Relaxed point defects in Ti2S3 (C2/m)

Each is one defect in a periodic cell, named by the atoms that it adds and removes. Nearby atoms may have rearranged, and its site needn't be the most stable one. Unless it was free, the lattice is the bulk crystal's, which may come from another functional.

One interstitial He atom (HeS12Ti8, net moment 3 μB), relaxed in r2SCAN with the lattice free:
21
Lattice="5.9913 -0.0042 0.0161 -4.979 5.1844 5.746 -9.9507 0.0004 11.4977" pbc="T T T"
He -1.061 1.617 2.945
S -3.099 1.665 4.391
S -0.071 3.424 4.413
Ti -2.066 3.24 5.834
Ti -5.034 5.118 5.825
Ti 0.906 1.68 5.868
S -1.126 5.087 7.183
S -1.101 1.664 7.309
S -4.063 3.405 7.285
Ti -3.04 5.088 8.896
S -5.021 1.615 10.119
S -8.006 3.362 10.096
S -5.041 5.072 10.22
Ti -7.018 1.774 11.543
Ti -10.003 3.311 11.564
Ti -7.071 5.117 11.58
S -8.963 1.621 13.006
S -6.057 3.384 13.009
S -9.03 5.097 12.986
Ti -11.053 5.117 14.262
S -12.967 5.095 15.924
